Relaxed structures from a DFT study of gaseous HfCl2(OH)2; name: dichlorodihydroxohafnium

They can include metastable forms and fragments. An ion may have rearranged or come apart. Learned potentials proposed many of the starting structures.

The neutral form of HfCl2(OH)2 (2 Cl, 2 H, 1 Hf and 2 O atoms, singlet), relaxed in ωB97X-D3(BJ):
7
pbc="F F F"
Hf -0.142 -0.052 0.389
Cl -2.309 -0.786 0.947
Cl 1.105 0.339 2.348
O -0.273 1.568 -0.598
H -0.273 2.305 -1.2
O 0.726 -1.397 -0.636
H 1.166 -1.977 -1.25

The cation of HfCl2(OH)2 (2 Cl, 2 H, 1 Hf and 2 O atoms, charge +1, doublet), relaxed in ωB97X-D3(BJ):
7
pbc="F F F"
Hf -0.074 -0.033 0.13
Cl -2.127 -0.846 1.145
Cl 0.027 -0.128 2.557
O -0.148 1.681 -0.617
H -0.105 2.51 -1.097
O 0.94 -1.313 -0.781
H 1.488 -1.87 -1.338

The anion of HfCl2(OH)2 (2 Cl, 2 H, 1 Hf and 2 O atoms, charge -1, doublet), relaxed in ωB97X-D3(BJ):
7
pbc="F F F"
Hf -0.072 -0.024 0.167
Cl -1.889 1.075 1.475
Cl 0.446 -1.532 2.083
O 0.11 1.592 -0.988
H -0.307 2.424 -0.763
O 0.745 -1.319 -1.11
H 0.967 -2.217 -0.865
